Relaxed structures from a DFT study of a Si vacancy near the interface of SiO2 on Si0.75Ge0.25(110) strained to Si

They can include metastable forms and reference structures, such as a clean host or a free molecule. Learned potentials proposed many of the starting structures, and made any amorphous part.

A periodic cell (Ge48H12O146Si255, charge -1, net moment 1 μB), relaxed in HSE06:
461
Lattice="10.8886 11.5491 0 -10.8886 11.5491 0 -0.1192 0.8476 31.2664" pbc="T T T"
Si 1.556 4.077 0.586
Si -2.915 6.073 0.65
Si 1.504 11.853 0.637
Si -2.816 13.683 0.612
Si 1.51 15.634 0.552
Si 1.566 7.859 0.721
Si 2.763 9.874 0.739
Si -9.35 11.866 0.676
Si 7.94 13.71 0.664
Si -2.909 17.604 0.672
Si 2.864 17.573 0.67
Si 1.475 19.443 0.687
Si 2.975 5.973 0.775
Si -8.138 9.869 0.753
Si -2.806 9.934 0.833
Si 8.068 9.927 0.83
Si -7.929 13.747 0.827
Si 2.904 13.742 0.773
Si -4.165 8.033 0.864
Si 6.723 8.014 0.877
Si -4.201 11.798 0.864
Si 6.634 11.763 0.872
Si -4.106 15.614 0.912
Si 6.69 15.682 0.861
Si -0.017 15.596 2.423
Si 0.013 0.3 2.529
Si -1.379 2.201 2.475
Si 0.036 4.118 2.47
Si -1.377 6.021 2.472
Si -0.036 11.921 2.458
Si -1.51 13.75 2.545
Si -1.37 17.537 2.49
Ge 0.031 7.952 2.573
Si -1.315 9.943 2.62
Ge 0.013 19.485 2.593
Si -1.339 21.467 2.633
Si -6.862 9.906 2.726
Si 3.989 9.889 2.738
Si 4.013 17.58 2.714
Si 4.204 5.907 2.809
Ge -5.502 7.971 2.802
Ge 5.406 7.967 2.835
Si -5.475 11.787 2.807
Si 5.345 11.784 2.799
Si -6.759 13.716 2.833
Si 4.036 13.715 2.794
Ge 5.393 15.66 2.825
Ge -5.198 15.504 3.008
Si 1.31 4.161 4.497
Si -2.688 6.041 4.491
Si 1.163 11.856 4.496
Si 8.158 13.733 4.47
Si 1.238 15.712 4.457
Si -2.648 17.518 4.537
Si 2.716 6.031 4.606
Si 1.326 7.932 4.604
Ge -8.231 9.909 4.649
Ge -2.706 9.907 4.58
Ge 8.188 9.873 4.612
Si -9.635 11.829 4.556
Si 6.789 11.819 4.623
Si -4.06 11.863 4.649
Ge 2.577 13.758 4.636
Si 2.645 17.585 4.599
Si 1.307 19.502 4.621
Si -4.067 7.941 4.668
Si 6.844 7.886 4.699
Ge 2.599 9.938 4.654
Ge -8.245 13.751 4.657
Si 6.857 15.673 4.664
Si -3.681 15.409 4.933
Ge -1.842 13.961 6.265
Si -0.28 11.966 6.351
Si -0.035 0.267 6.513
Ge -1.421 2.19 6.479
Ge -0.017 4.175 6.49
Si 4.112 6.028 6.508
Si -1.393 6.116 6.456
Si -0.026 8.011 6.529
Ge -0.093 15.702 6.456
Si 5.457 15.697 6.548
Si 4.068 17.595 6.49
Si -1.366 17.695 6.489
Si -5.463 7.974 6.564
Si 5.423 7.981 6.575
Si -6.804 9.905 6.576
Si -1.398 9.926 6.554
Si 4.06 9.914 6.557
Si -5.42 11.806 6.557
Si 5.445 11.815 6.554
Ge -6.788 13.766 6.609
Ge 4.054 13.763 6.572
Si -5.36 15.686 6.587
Si -0.011 19.575 6.564
Si -1.375 21.466 6.588
Ge 1.196 11.905 8.349
Ge -2.776 6.078 8.41
Si 2.651 9.945 8.446
Si 1.283 15.657 8.445
Ge -2.782 17.632 8.425
Ge 2.683 17.601 8.447
Si 1.332 4.124 8.478
Ge 2.719 6.066 8.463
Si -4.151 8.023 8.515
Si 1.327 8.016 8.455
Si 6.732 8.03 8.526
Si -8.151 9.888 8.509
Si -2.759 9.919 8.479
Si 8.134 9.918 8.495
Ge -9.543 11.833 8.475
Si -4.111 11.84 8.495
Si 6.778 11.832 8.481
Si -8.186 13.788 8.532
Si -2.812 13.788 8.472
Si 2.659 13.783 8.501
Si 8.116 13.753 8.46
Si 6.762 15.664 8.481
Si 1.337 19.569 8.486
Si -4.157 15.685 8.57
Si -0.045 0.286 10.433
Si -1.411 2.202 10.384
Si -0.021 4.099 10.402
Ge -1.354 6.077 10.385
Si 4.046 6.122 10.438
Si 0.006 8.039 10.412
Si -1.393 9.917 10.391
Si 3.971 9.908 10.425
Ge -5.497 11.83 10.446
Si -0.068 11.847 10.399
Ge 5.379 11.834 10.428
Si -1.426 13.761 10.377
Si 3.974 13.763 10.438
Si -0.033 15.651 10.394
Ge 5.391 15.682 10.438
Ge -1.36 17.634 10.395
Si 4.051 17.644 10.405
Si 0.006 19.588 10.431
Si -1.388 21.468 10.408
Si -5.477 7.995 10.464
Si 5.384 8.031 10.459
Si -6.863 9.877 10.474
Si -6.893 13.769 10.474
Ge -5.515 15.711 10.508
Si 1.304 4.116 12.346
Si 1.32 11.825 12.322
Si -2.778 13.764 12.307
Si 8.115 13.756 12.304
Si 1.3 15.666 12.333
Ge 2.66 17.629 12.337
Ge -2.769 6.064 12.369
Ge 2.647 6.092 12.355
Si -4.162 8.003 12.42
Si 1.282 8.046 12.395
Si 6.709 8.023 12.417
Si -8.193 9.914 12.415
Ge -2.743 9.912 12.368
Si 2.683 9.924 12.397
Ge 8.144 9.918 12.378
Si -9.557 11.817 12.353
Si -4.126 11.852 12.398
Si 6.753 11.852 12.386
Si -8.228 13.749 12.395
Si 2.656 13.751 12.375
Si -4.125 15.665 12.431
Si 6.761 15.654 12.392
Ge -2.781 17.631 12.373
Si 1.294 19.587 12.402
Ge -1.381 2.229 14.235
Ge -1.383 13.782 14.234
Si -0.004 4.167 14.289
Si -1.373 6.076 14.294
Ge 4.083 6.083 14.327
Si -0.047 7.996 14.341
Si -5.481 11.838 14.319
Ge -0.002 11.795 14.321
Si 5.402 11.84 14.31
Si -6.845 13.732 14.297
Si 4.038 13.733 14.281
Si -5.482 15.636 14.337
Si 5.409 15.631 14.311
Si -0.009 15.722 14.278
Si -1.378 17.634 14.294
Ge 4.086 17.627 14.317
Si -0.042 19.544 14.346
Ge 0.002 23.34 14.34
Si -5.473 8.046 14.383
Si 5.407 8.054 14.385
Si -6.867 9.932 14.382
Si -1.423 9.877 14.36
Si 4.011 9.938 14.368
Si -1.42 21.425 14.368
Si 1.448 4.111 16.145
Si 1.443 15.662 16.134
Ge -2.823 6.065 16.185
Si -2.825 9.919 16.248
Si -4.144 11.837 16.247
Si 6.744 11.837 16.239
Si 2.763 13.731 16.238
Si 6.73 15.647 16.241
Ge -2.826 17.62 16.186
Si 2.716 6.049 16.264
Si 8.063 9.918 16.253
Si -9.541 11.859 16.324
Si 1.34 11.862 16.311
Si -8.12 13.729 16.253
Ge -2.698 13.754 16.258
Ge 8.192 13.753 16.255
Si -4.158 15.65 16.26
Si 2.717 17.596 16.255
Si -4.211 8.028 16.381
Ge 1.288 7.983 16.351
Si 6.672 8.032 16.382
Si -8.189 9.933 16.365
Si 2.694 9.937 16.356
Ge 1.291 19.532 16.355
Si -1.382 5.942 18.043
Si -1.383 17.497 18.039
Si 0.185 4.205 18.065
Si 0.181 15.756 18.056
Si -1.225 2.335 18.163
Si 4.029 5.991 18.2
Si -0.244 7.982 18.239
Si -1.49 9.982 18.155
Si -5.446 11.801 18.203
Si -0.042 11.823 18.241
Si 5.442 11.803 18.196
Si -6.78 13.736 18.199
Si 4.105 13.737 18.184
Si -1.228 13.887 18.164
Si -5.449 15.661 18.223
Si 5.439 15.659 18.208
Si 4.03 17.538 18.191
Si -0.244 19.533 18.242
Si -1.491 21.535 18.161
Si -0.039 23.37 18.245
Si -5.615 7.95 18.361
Si 5.271 7.954 18.364
Si -6.901 9.982 18.368
Si 3.987 9.985 18.359
O -2.294 5.499 19.348
O -2.299 17.056 19.341
H -7.7 13.728 19.374
H 3.185 13.73 19.359
O -2.258 14.31 19.38
O 8.63 14.302 19.377
O 1.039 4.348 19.484
O -2.372 10.123 19.544
O -4.473 11.73 19.531
O 6.415 11.737 19.524
O 1.036 15.897 19.473
O 3.111 5.968 19.563
O 8.523 10.139 19.554
O -10.045 11.594 19.615
O 0.847 11.598 19.608
O 6.384 15.649 19.565
O -4.506 15.655 19.581
O 3.112 17.513 19.554
O -7.774 10.29 19.744
O 3.116 10.292 19.736
O -4.807 7.683 19.792
O 6.077 7.696 19.799
Si -2.931 4.124 19.921
Si -2.93 15.682 19.923
Si 1.91 5.341 20.428
Si 1.91 16.885 20.418
Si 0.276 7.933 20.515
Si -3.474 10.865 20.453
Si 7.414 10.881 20.456
Si 0.277 19.477 20.518
Si -9.127 10.659 20.568
Si 1.764 10.663 20.561
O 1.019 6.564 20.989
O 1.073 9.267 20.973
O 1.023 18.107 20.986
O 1.073 20.81 20.979
H -1.038 7.963 21.182
H -1.036 19.504 21.186
Si -4.776 8.19 21.322
Si 6.111 8.207 21.328
O -4.238 9.714 21.293
O 6.65 9.729 21.294
O -2.635 4.122 21.482
O -2.814 11.894 21.507
O 8.064 11.916 21.511
O -2.627 15.693 21.482
O 2.493 4.525 21.682
O 2.49 16.059 21.667
O -8.942 11.467 21.943
O 1.957 11.469 21.937
O -6.249 8.218 22.005
O 4.639 8.235 22.015
O -3.891 7.217 22.287
O -3.893 18.785 22.296
O -7.821 13.656 22.571
O 3.087 13.652 22.581
O -5.944 15.512 22.571
O 4.941 15.525 22.572
Si -7.541 15.236 22.738
Si 3.347 15.238 22.734
Si -2.176 4.595 22.934
Si -2.172 16.153 22.938
O -1.703 6.149 22.993
Si -3.185 12.376 23.003
Si 7.691 12.386 23.012
O -4.275 13.557 23.006
O 6.603 13.569 23.025
O -1.711 17.711 23.016
Si -8.821 12.529 23.151
Si 2.08 12.525 23.151
O -0.945 3.705 23.448
O -0.933 15.261 23.432
Si -2.773 7.27 23.479
Si -2.783 18.833 23.496
O 0.691 1.682 23.634
Si -6.425 8.342 23.61
Si 4.462 8.342 23.622
O -2.453 8.862 23.637
O 0.705 13.235 23.625
Si -4.807 14.956 23.595
Si 6.073 14.972 23.603
O -2.463 20.424 23.664
O -3.535 4.391 23.81
O -3.86 11.156 23.784
O 7.008 11.161 23.775
O -1.85 12.817 23.765
O 9.022 12.815 23.791
O -3.53 15.928 23.81
O -7.644 9.31 23.98
O 3.228 9.289 23.997
Si -0.689 2.286 24.186
O 4.127 6.869 24.22
O -5.038 8.904 24.241
Si -0.678 13.839 24.166
O 4.108 18.427 24.22
O 2.942 4.042 24.273
O 5.84 8.916 24.263
O 2.929 15.605 24.263
Si -3.636 9.702 24.401
Si 7.239 9.719 24.417
O -8.209 11.788 24.456
O 2.685 11.777 24.456
O 0.819 21.608 24.842
H 0.399 9.207 24.941
O 0.817 10.064 24.872
H 0.41 20.745 24.897
O -3.017 6.852 25.046
Si -8.476 10.277 24.977
Si 2.414 10.271 24.993
O -5.542 14.804 25.035
O 5.333 14.835 25.043
O -3.04 18.414 25.06
Si -6.982 15.334 25.559
Si 3.883 15.354 25.557
O -0.759 2.543 25.791
Si 3.621 6.684 25.752
O -0.761 14.094 25.768
Si 3.607 18.259 25.755
O 2.017 6.922 25.854
O 2.01 18.532 25.87
O -3.249 9.899 25.952
O 7.614 9.951 25.968
O -0.572 7.16 26.154
O -0.585 18.725 26.152
O 4.027 5.221 26.301
Si -2.052 6.481 26.298
O -1.791 16.447 26.32
O 3.99 16.788 26.304
Si -2.062 18.038 26.301
O -1.791 4.888 26.35
O -7.979 10.036 26.504
O 2.924 10.036 26.517
H 6.626 12.253 26.486
O -7.611 14.222 26.525
O 3.253 14.234 26.514
O -6.503 7.846 26.583
O 4.37 7.828 26.594
H -4.094 12.234 26.561
Si -1.416 15.001 26.94
Si -1.397 3.448 26.974
Si 0.836 7.028 26.951
Si -4.045 10.845 27.014
Si 6.785 10.896 27.007
Si 0.817 18.594 26.959
O 5.359 10.221 27.243
O -5.53 10.27 27.161
Si -6.775 9.282 27.28
Si 4.098 9.251 27.312
O -2.741 7.038 27.643
O -2.76 14.373 27.59
O 8.164 14.358 27.652
O -2.736 18.576 27.66
O 1.406 12.822 27.808
O -9.481 12.86 27.831
O 0.899 5.774 27.933
O 1.076 8.311 27.884
Si 2.664 13.82 27.949
O 0.899 17.307 27.898
O 1.024 19.858 27.927
Si -8.204 13.83 27.964
O -0.372 3.599 28.219
O -0.398 15.14 28.188
O 7.531 10.931 28.434
O -3.333 10.74 28.456
O -0.972 11.943 28.564
O 9.912 12.055 28.617
O 2.216 3.642 28.708
O 2.18 15.166 28.706
O -1.177 21.006 28.735
Si 0.834 4.464 28.849
O -6.986 8.906 28.841
O -1.112 9.351 28.826
O 3.779 13.05 28.834
Si 0.804 16.004 28.825
O -3.49 4.958 28.934
O 3.873 8.851 28.867
O -7.113 13.04 28.857
Si -3.448 6.554 29.008
Si -10.301 12.133 29.013
Si 0.585 12.08 28.983
Si -3.421 14.897 28.98
Si 7.478 14.912 29.014
O -3.494 16.497 28.951
Si -3.446 18.091 29.025
O -4.953 7.147 29.089
Si 0.465 9.138 29.115
Si -1.893 10.733 29.14
Si 8.963 10.839 29.122
O -4.947 14.398 29.069
O 5.959 14.396 29.091
O -4.952 18.682 29.098
Si 0.379 20.746 29.094
O 1.185 10.586 29.174
O 1.147 22.169 29.161
Si -6.1 7.999 29.857
Si 4.789 7.968 29.88
Si -6.055 13.621 29.935
Si 4.822 13.624 29.926
O -2.566 6.976 30.31
O -2.546 14.414 30.251
O 8.322 14.478 30.338
O -2.57 18.525 30.325
O 0.617 4.848 30.402
O -10.154 12.887 30.438
O 0.7 12.85 30.397
O 0.569 16.401 30.368
O 0.671 8.427 30.546
O 0.49 20.084 30.557
O 3.822 6.96 30.699
O -2.011 10.874 30.732
O 8.846 10.906 30.722
O 3.79 18.553 30.651
O -5.331 12.476 30.806
O 5.537 12.468 30.796
O -5.348 8.998 30.872
O 5.539 8.982 30.884
H -7.315 10.744 30.879
H 3.616 10.722 30.889
O -6.878 14.597 30.926
O 4.008 14.602 30.917
H 5.604 16.57 31.004
H -5.339 16.557 31.198

A periodic cell (Ge48H12O146Si255, charge -2), relaxed in HSE06:
461
Lattice="10.8886 11.5491 0 -10.8886 11.5491 0 -0.1192 0.8476 31.2664" pbc="T T T"
Si 1.564 4.086 0.611
Si 1.495 11.872 0.649
Si -2.792 13.718 0.635
Si 1.518 15.661 0.552
Si -2.91 6.088 0.661
Si 1.549 7.878 0.718
Si 2.751 9.893 0.736
Si -9.317 11.882 0.697
Si 7.944 13.725 0.675
Si -2.9 17.625 0.668
Si 2.88 17.591 0.678
Si 1.521 19.482 0.722
Si 2.959 6.002 0.773
Si -8.068 9.909 0.813
Si 8.074 9.944 0.837
Si 2.902 13.759 0.776
Si 6.728 8.031 0.873
Si -4.157 8.053 0.879
Si -2.802 9.957 0.852
Si -4.17 11.84 0.924
Si 6.636 11.778 0.879
Si -7.905 13.766 0.865
Si -4.104 15.641 0.913
Si 6.693 15.697 0.872
Si -0.002 15.622 2.418
Si 0.028 0.312 2.536
Si -1.371 2.21 2.483
Si 0.038 4.129 2.485
Si -1.374 6.032 2.484
Si -0.039 11.936 2.475
Si -1.363 17.563 2.486
Ge 0.025 7.97 2.579
Si -1.323 9.957 2.646
Si -1.489 13.787 2.567
Ge 0.026 19.503 2.597
Si -1.329 21.484 2.636
Si 3.984 9.906 2.731
Si 4.014 17.596 2.726
Si 4.184 5.945 2.798
Ge -5.493 7.984 2.819
Ge 5.401 7.995 2.824
Si -6.765 9.984 2.786
Si 5.338 11.802 2.799
Si 4.029 13.732 2.799
Ge 5.392 15.674 2.833
Si -6.713 13.725 2.862
Si -5.323 11.863 2.951
Ge -5.223 15.57 2.995
Si 1.32 4.16 4.505
Si -2.685 6.038 4.503
Si 1.16 11.847 4.514
Si 8.16 13.744 4.475
Si 1.213 15.716 4.473
Si -2.665 17.601 4.521
Si 2.708 6.044 4.607
Si 1.323 7.937 4.609
Ge -2.718 9.89 4.612
Ge 8.188 9.911 4.611
Si -9.619 11.832 4.563
Si 6.784 11.842 4.623
Ge 2.56 13.764 4.636
Si 2.634 17.578 4.605
Si 1.319 19.509 4.624
Si -4.061 7.931 4.683
Si 6.837 7.944 4.688
Ge -8.213 9.912 4.656
Ge 2.602 9.94 4.65
Ge -8.226 13.754 4.666
Si 6.858 15.677 4.671
Si -3.842 11.978 4.823
Si -3.713 15.535 4.89
Ge -2.101 13.742 6.018
Si -0.294 11.936 6.36
Ge -0.236 15.561 6.394
Si -0.028 0.253 6.515
Ge -1.416 2.176 6.482
Ge -0.01 4.157 6.497
Si 4.095 6.041 6.514
Si -1.385 6.093 6.465
Si -0.017 7.982 6.544
Si 4.059 17.588 6.493
Si -1.358 17.658 6.465
Si -5.47 7.961 6.571
Si 5.42 7.988 6.57
Si -6.808 9.896 6.593
Si -1.376 9.883 6.566
Si 4.058 9.914 6.557
Si -5.407 11.769 6.568
Si 5.437 11.819 6.553
Ge -6.754 13.755 6.609
Ge 4.041 13.761 6.571
Si -5.374 15.717 6.565
Si 5.449 15.691 6.551
Si -0.014 19.55 6.559
Si -1.37 21.452 6.585
Ge 1.193 11.885 8.339
Ge -2.778 6.065 8.412
Si 2.652 9.937 8.448
Si -2.835 13.743 8.374
Si 1.22 15.628 8.373
Ge -2.78 17.617 8.4
Ge 2.648 17.565 8.431
Si 1.342 4.11 8.482
Ge 2.715 6.064 8.471
Si -4.153 8.011 8.518
Si 1.329 8.006 8.467
Si 6.735 8.017 8.518
Si -8.158 9.869 8.516
Si -2.76 9.905 8.48
Si 8.133 9.908 8.49
Ge -9.535 11.825 8.475
Si -4.138 11.812 8.522
Si 6.776 11.824 8.477
Si 8.115 13.744 8.46
Si -8.17 13.777 8.525
Si 2.633 13.78 8.491
Si -4.15 15.664 8.535
Si 6.759 15.653 8.48
Si 1.329 19.553 8.483
Si -1.449 13.743 10.304
Si -1.411 2.192 10.383
Si -0.018 4.087 10.402
Ge -1.353 6.065 10.384
Si 4.055 6.105 10.434
Si 0.001 8.031 10.416
Si -1.399 9.906 10.392
Si 3.974 9.893 10.421
Si -0.076 11.838 10.384
Ge 5.371 11.827 10.42
Si 10.845 11.825 10.43
Si 3.96 13.754 10.424
Si -0.046 15.628 10.357
Ge 5.382 15.67 10.433
Ge -1.368 17.616 10.377
Si 4.032 17.625 10.388
Si -0.003 19.571 10.426
Si -1.388 21.458 10.403
Si -5.49 7.973 10.46
Si 5.388 8.018 10.453
Si -6.874 9.856 10.482
Ge -5.51 11.805 10.468
Si -6.889 13.756 10.474
Ge -5.502 15.694 10.485
Si 1.304 4.106 12.347
Ge 2.652 6.08 12.35
Si 1.311 11.815 12.309
Si -2.779 13.749 12.263
Si 8.112 13.747 12.302
Si 1.284 15.65 12.307
Ge 2.649 17.612 12.325
Ge -2.772 6.053 12.366
Si -4.169 7.988 12.416
Si 1.284 8.034 12.394
Si 6.711 8.011 12.411
Si -8.203 9.896 12.419
Ge -2.75 9.899 12.366
Si 2.68 9.916 12.39
Ge 8.14 9.91 12.372
Si -9.558 11.807 12.351
Si -4.13 11.841 12.405
Si 6.748 11.844 12.38
Si -8.227 13.74 12.393
Si 2.649 13.741 12.365
Si -4.125 15.65 12.417
Si 6.756 15.644 12.387
Ge -2.781 17.617 12.361
Si 1.284 19.572 12.399
Ge -1.384 2.22 14.233
Ge -1.389 13.771 14.201
Si -0.006 4.158 14.29
Si -1.376 6.066 14.292
Ge 4.084 6.072 14.324
Si -0.048 7.985 14.339
Si -5.483 11.829 14.324
Ge -0.006 11.784 14.309
Si 5.399 11.832 14.305
Si -6.847 13.723 14.297
Si 4.032 13.724 14.272
Si -5.48 15.624 14.328
Si 5.404 15.622 14.306
Si -0.014 15.71 14.261
Si -1.384 17.621 14.284
Ge 4.077 17.616 14.307
Si -0.049 19.532 14.342
Ge 0 23.332 14.337
Si -5.479 8.033 14.38
Si 5.405 8.045 14.378
Si -6.87 9.921 14.381
Si -1.426 9.865 14.356
Si 4.008 9.929 14.362
Si -1.424 21.417 14.364
Si 1.446 4.103 16.148
Si 1.437 15.654 16.121
Ge -2.825 6.057 16.185
Si -2.827 9.908 16.244
Si 8.059 9.911 16.25
Si -4.144 11.829 16.249
Si 6.74 11.83 16.235
Ge -2.696 13.746 16.234
Si 2.758 13.723 16.229
Si 6.725 15.639 16.237
Ge -2.83 17.611 16.178
Si 2.713 17.587 16.249
Si 2.717 6.04 16.263
Ge 1.288 7.974 16.348
Si -9.543 11.852 16.322
Si 1.335 11.854 16.301
Si -8.122 13.722 16.253
Ge 8.189 13.746 16.254
Si -4.159 15.64 16.253
Si -4.215 8.019 16.379
Si 6.668 8.024 16.377
Si -8.192 9.925 16.365
Si 2.691 9.93 16.35
Ge 1.286 19.524 16.35
Si -1.384 5.936 18.043
Si 0.178 15.75 18.044
Si -1.386 17.492 18.03
Si 0.185 4.199 18.069
Si -1.491 9.976 18.149
Si -1.23 13.881 18.145
Si -1.228 2.33 18.163
Si 4.029 5.981 18.2
Si -0.245 7.975 18.236
Si -5.445 11.795 18.204
Si -0.044 11.818 18.23
Si 5.438 11.798 18.191
Si -6.78 13.729 18.198
Si 4.1 13.73 18.177
Si -5.447 15.653 18.22
Si 5.435 15.653 18.203
Si 4.026 17.532 18.186
Si -0.249 19.529 18.237
Si -1.497 21.531 18.159
Si -0.041 23.365 18.243
Si -5.617 7.944 18.361
Si 5.267 7.948 18.361
Si -6.902 9.977 18.367
Si 3.982 9.979 18.354
O -2.3 17.049 19.335
O -2.296 5.494 19.35
H -7.695 13.721 19.377
H 3.181 13.723 19.353
O -2.266 14.301 19.36
O 8.629 14.296 19.381
O 1.035 4.343 19.493
O -2.369 10.122 19.541
O -4.477 11.724 19.537
O 6.408 11.733 19.523
O 1.034 15.892 19.464
O 3.108 17.511 19.55
O 3.118 5.949 19.568
O 8.52 10.139 19.555
O -10.049 11.588 19.616
O 0.843 11.597 19.602
O -4.507 15.649 19.582
O 6.381 15.642 19.562
O -7.773 10.29 19.746
O 3.111 10.289 19.733
O -4.809 7.679 19.795
O 6.073 7.693 19.798
Si -2.935 4.119 19.92
Si -2.928 15.673 19.913
Si 1.91 5.336 20.433
Si 1.905 16.881 20.41
Si 0.276 7.931 20.512
Si -3.47 10.862 20.452
Si 7.409 10.88 20.454
Si 0.274 19.474 20.511
Si -9.129 10.655 20.567
Si 1.759 10.664 20.556
O 1.026 6.566 20.988
O 1.067 9.269 20.971
O 1.015 18.101 20.98
O 1.075 20.803 20.976
H -1.035 7.957 21.184
H -1.036 19.505 21.185
Si -4.773 8.189 21.323
Si 6.108 8.203 21.326
O -4.229 9.71 21.295
O 6.646 9.727 21.294
O -2.644 4.119 21.484
O -2.808 11.892 21.504
O 8.055 11.916 21.512
O -2.607 15.678 21.47
O 2.484 4.526 21.697
O 2.485 16.058 21.661
O -8.948 11.462 21.944
O 1.95 11.473 21.932
O -6.245 8.223 22.008
O 4.638 8.229 22.017
O -3.891 7.216 22.293
O -3.893 18.782 22.293
O -7.83 13.654 22.571
O 3.084 13.655 22.576
O -5.949 15.507 22.569
O 4.937 15.527 22.57
Si -7.544 15.233 22.746
Si 3.342 15.24 22.73
Si -2.181 4.593 22.934
Si -2.164 16.153 22.925
O -1.704 6.146 22.994
Si -3.18 12.378 22.999
Si 7.683 12.386 23.013
O -4.271 13.558 22.996
O 6.596 13.569 23.03
O -1.707 17.712 23
Si 2.078 12.527 23.146
Si -8.829 12.527 23.151
O -0.952 3.701 23.449
O -0.928 15.266 23.435
Si -2.771 7.269 23.484
Si -2.779 18.831 23.488
O 0.682 1.679 23.633
Si -6.42 8.348 23.613
Si 4.461 8.34 23.623
O -2.449 8.861 23.641
O 0.706 13.237 23.63
Si -4.802 14.958 23.586
Si 6.067 14.975 23.604
O -2.463 20.425 23.653
O -3.54 4.392 23.811
O -3.855 11.158 23.78
O 7.001 11.158 23.772
O -1.849 12.823 23.764
O 9.014 12.814 23.795
O -3.527 15.934 23.791
O -7.637 9.318 23.982
O 3.23 9.292 23.994
Si -0.696 2.284 24.19
O 4.12 6.869 24.224
O -5.032 8.908 24.245
Si -0.678 13.845 24.171
O 4.111 18.434 24.223
O 2.952 4.03 24.287
O 5.841 8.911 24.262
O 2.923 15.609 24.258
Si -3.63 9.706 24.403
Si 7.24 9.716 24.412
O 2.692 11.781 24.447
O -8.216 11.79 24.458
O 0.821 21.602 24.841
O 0.825 10.074 24.876
H 0.413 20.74 24.909
H 0.4 9.223 24.972
Si -8.475 10.278 24.98
Si 2.422 10.277 24.993
O -5.523 14.809 25.032
O 5.325 14.843 25.043
O -3.01 6.852 25.051
O -3.027 18.413 25.053
Si -6.961 15.332 25.568
Si 3.874 15.36 25.556
O -0.762 2.543 25.794
Si 3.628 6.686 25.762
O -0.765 14.1 25.771
Si 3.607 18.27 25.758
O 2.024 6.915 25.88
O 2.011 18.555 25.867
O -3.241 9.911 25.952
O 7.625 9.948 25.959
O -0.563 7.16 26.155
O -0.582 18.74 26.162
O 4.046 5.223 26.303
Si -2.044 6.484 26.305
O -1.784 16.455 26.326
O 3.979 16.795 26.302
Si -2.057 18.046 26.304
O -1.784 4.89 26.354
O -7.979 10.038 26.506
O 2.944 10.049 26.512
H -4.093 12.248 26.542
H 6.64 12.25 26.478
O -7.565 14.218 26.546
O 3.245 14.24 26.511
O 4.38 7.836 26.591
O -6.499 7.853 26.587
Si -1.411 15.009 26.949
Si -1.388 3.452 26.983
Si 0.837 7.039 26.968
Si -4.043 10.863 27.008
Si 6.806 10.896 27.005
Si 0.823 18.604 26.964
O -5.528 10.284 27.141
O 5.381 10.219 27.25
Si -6.768 9.291 27.282
Si 4.112 9.258 27.313
O -2.729 7.046 27.649
O -2.752 14.382 27.607
O 8.174 14.365 27.665
O -2.743 18.589 27.654
O 1.406 12.834 27.815
O -9.455 12.883 27.841
O 1.067 8.339 27.879
O 0.913 17.303 27.878
O 1.037 19.852 27.949
O 0.887 5.803 27.974
Si -8.174 13.848 27.985
Si 2.667 13.826 27.953
O -0.353 3.606 28.218
O -0.385 15.146 28.19
O 7.566 10.939 28.422
O -3.342 10.771 28.454
O -0.98 11.968 28.571
O 9.943 12.068 28.63
O 2.236 3.674 28.695
O 2.191 15.174 28.71
O -6.967 8.925 28.844
O -1.125 9.377 28.816
O 3.789 13.058 28.828
Si 0.815 16.014 28.826
O -1.146 21.021 28.756
Si 0.845 4.473 28.864
O -3.485 4.969 28.931
O 3.873 8.861 28.864
O -7.098 13.062 28.899
O -3.501 16.509 28.937
Si -3.439 6.565 29.016
Si -10.267 12.145 29.023
Si 0.577 12.102 28.993
Si -3.405 14.911 29.001
Si 7.482 14.924 29.024
Si -3.451 18.103 29.023
O -4.941 7.163 29.09
Si 0.451 9.161 29.114
Si -1.903 10.759 29.145
Si 8.989 10.855 29.131
O -4.922 14.387 29.107
O 5.962 14.409 29.093
O -4.957 18.694 29.095
Si 0.412 20.765 29.111
O 1.187 22.184 29.14
O 1.174 10.606 29.176
Si -6.084 8.018 29.865
Si 4.789 7.982 29.884
Si 4.826 13.633 29.929
Si -6.047 13.648 29.986
O -2.559 6.983 30.318
O -2.516 14.458 30.27
O 8.325 14.494 30.346
O -2.568 18.54 30.316
O 0.63 4.825 30.423
O 0.694 12.873 30.403
O 0.582 16.429 30.361
O 0.648 8.448 30.543
O -10.114 12.887 30.451
O 0.537 20.137 30.584
O 3.817 6.98 30.701
O -2.021 10.89 30.736
O 8.85 10.932 30.726
O 3.804 18.574 30.656
O 5.546 12.479 30.795
O -5.328 9.016 30.875
O 5.546 9.001 30.875
H 3.601 10.737 30.884
H -7.28 10.77 30.909
O -5.353 12.52 30.901
O 4.006 14.607 30.916
O -6.88 14.655 30.935
H 5.611 16.58 31.01
H -5.302 16.58 31.161
